Relaxed structures: Fm-3m Ag(110) on Fd-3m ZnAl2S4(110)

6 cells of Ag(110) on 1 of ZnAl2S4(110), with [1-1-1] along [1-10]; the film is strained by −0.2% and −0.2% in the plane and +0.3% along its normal. The learned potential PET-MAD placed the film on the substrate, for up to three pairs of terminations. DFT then relaxed up to 6 Å on each side of the interface, with the rest of the substrate held and the rest of the film rigid, and the same atoms of each slab alone.

The interface (Ag48Al24S48Zn12), relaxed in r2SCAN+rVV10:
132
Lattice="7.0583 0 0 0 9.9819 0 0 0 48" pbc="T T F"
S 7.057 0.901 7.437
S 7.054 6.536 7.919
Al 7.054 8.889 8.225
Zn 7.057 2.343 9.248
S 1.841 3.848 9.425
S 5.213 3.845 9.424
Al 1.514 6.059 9.724
Al 5.539 6.056 9.722
S 1.697 8.528 9.707
S 5.356 8.527 9.705
Zn 3.528 9.706 10.084
Al 3.527 3.751 11.048
S 3.527 6.124 11.06
S 0 1.146 11.432
S 7.056 6.344 11.433
S 3.529 1.405 11.469
Al 0 8.763 11.469
Zn 3.529 7.4 13.048
Al 1.746 1.295 13.102
Al 5.314 1.297 13.102
S 1.934 3.66 13.061
S 5.12 3.66 13.061
S 1.674 8.834 13.142
S 5.381 8.836 13.141
Zn 7.057 4.832 13.232
S 0 1.156 14.734
S 3.529 1.339 14.734
Al 3.529 3.743 14.864
Al 0 8.734 14.864
S 3.529 6.147 14.993
S 0 6.33 14.993
Zn 3.529 0 16.628
Zn 0 2.495 16.628
S 1.894 3.835 16.628
S 5.164 3.835 16.628
Al 1.765 6.239 16.628
Al 5.294 6.239 16.628
S 1.635 8.642 16.628
S 5.423 8.642 16.628
S 3.529 6.147 18.263
S 0 6.33 18.263
Al 3.529 3.743 18.393
Al 0 8.734 18.393
S 0 1.156 18.523
S 3.529 1.339 18.523
Al 1.765 1.248 20.157
Al 5.294 1.248 20.157
S 1.894 3.651 20.157
S 5.164 3.651 20.157
Zn 0 4.991 20.157
Zn 3.529 7.486 20.157
S 1.635 8.826 20.157
S 5.423 8.826 20.157
S 0 1.156 21.792
S 3.529 1.339 21.792
Al 3.529 3.743 21.922
Al 0 8.734 21.922
S 3.529 6.147 22.052
S 0 6.33 22.052
Zn 3.532 9.867 23.58
Zn 7.051 2.476 23.717
S 1.887 3.831 23.701
S 5.173 3.837 23.68
Al 1.77 6.245 23.689
Al 5.301 6.237 23.688
S 1.602 8.643 23.706
S 5.46 8.633 23.72
S 3.543 6.159 25.299
S 3.55 1.355 25.395
Al 3.542 3.769 25.443
S 0.02 6.311 25.36
Al 0 8.744 25.589
S 7.041 1.22 25.697
Zn 0.102 4.722 26.983
Zn 3.501 7.758 27.011
Al 1.979 1.121 27.069
Al 5.095 1.073 27.079
S 5.195 3.596 27.232
S 1.976 3.512 27.326
S 5.488 8.809 27.323
S 1.557 8.9 27.267
S 3.548 0.941 28.811
S 2.975 6.339 28.758
Al 3.684 4.248 28.928
Ag 1.367 0.847 30.549
Ag 6.006 4.214 30.542
Ag 1.172 5.893 30.49
Ag 6.134 9.175 30.467
Ag 3.742 2.544 30.738
Ag 3.776 7.631 30.671
Ag 1.319 3.396 31.916
Ag 3.673 5.022 31.948
Ag 3.762 0.038 32.042
Ag 6.135 1.659 31.955
Ag 6.062 6.697 31.981
Ag 1.359 8.366 31.972
Ag 1.404 0.893 33.418
Ag 6.066 4.192 33.436
Ag 1.362 5.858 33.409
Ag 3.714 7.505 33.445
Ag 6.081 9.176 33.421
Ag 3.735 2.524 33.495
Ag 3.727 0.021 34.905
Ag 6.094 1.698 34.874
Ag 1.371 3.37 34.867
Ag 3.717 5.036 34.852
Ag 6.078 6.679 34.887
Ag 1.366 8.359 34.879
Ag 1.371 0.868 36.33
Ag 3.724 2.532 36.33
Ag 6.077 4.195 36.33
Ag 1.371 5.859 36.33
Ag 3.724 7.523 36.33
Ag 6.077 9.186 36.33
Ag 3.727 0.039 37.756
Ag 6.08 1.703 37.756
Ag 1.374 3.366 37.756
Ag 3.727 5.03 37.756
Ag 6.08 6.694 37.756
Ag 1.374 8.357 37.756
Ag 1.372 0.87 39.257
Ag 3.725 2.534 39.257
Ag 6.078 4.198 39.257
Ag 1.372 5.861 39.257
Ag 3.725 7.525 39.257
Ag 6.078 9.188 39.257
Ag 3.724 0.039 40.585
Ag 6.077 1.702 40.585
Ag 1.371 3.366 40.585
Ag 3.724 5.03 40.585
Ag 6.077 6.693 40.585
Ag 1.371 8.357 40.585

The strained slab of Fm-3m Ag(110) alone (Ag48), relaxed in r2SCAN+rVV10:
48
Lattice="7.0583 0 0 0 9.9819 0 0 0 23.04" pbc="T T F"
Ag 1.367 0.863 6.54
Ag 3.719 2.527 6.54
Ag 6.076 4.187 6.54
Ag 1.372 5.848 6.539
Ag 3.724 7.514 6.539
Ag 6.074 9.18 6.539
Ag 3.721 0.029 7.867
Ag 6.072 1.692 7.87
Ag 1.369 3.356 7.873
Ag 3.725 5.019 7.871
Ag 6.077 6.682 7.867
Ag 1.371 8.346 7.866
Ag 1.37 0.861 9.373
Ag 3.724 2.521 9.372
Ag 6.075 4.186 9.373
Ag 1.369 5.854 9.371
Ag 3.725 7.513 9.37
Ag 6.078 9.176 9.371
Ag 3.724 0.025 10.794
Ag 6.075 1.688 10.796
Ag 1.37 3.356 10.796
Ag 3.721 5.017 10.794
Ag 6.075 6.681 10.796
Ag 1.37 8.345 10.796
Ag 1.37 0.858 12.246
Ag 3.723 2.522 12.246
Ag 6.076 4.185 12.246
Ag 1.37 5.849 12.246
Ag 3.723 7.512 12.246
Ag 6.076 9.176 12.246
Ag 3.726 0.029 13.672
Ag 6.079 1.693 13.672
Ag 1.374 3.356 13.672
Ag 3.726 5.02 13.672
Ag 6.079 6.683 13.672
Ag 1.374 8.347 13.672
Ag 1.372 0.86 15.173
Ag 3.725 2.524 15.173
Ag 6.077 4.187 15.173
Ag 1.372 5.851 15.173
Ag 3.725 7.515 15.173
Ag 6.077 9.178 15.173
Ag 3.723 0.029 16.501
Ag 6.076 1.692 16.501
Ag 1.371 3.356 16.501
Ag 3.723 5.02 16.501
Ag 6.076 6.683 16.501
Ag 1.371 8.347 16.501
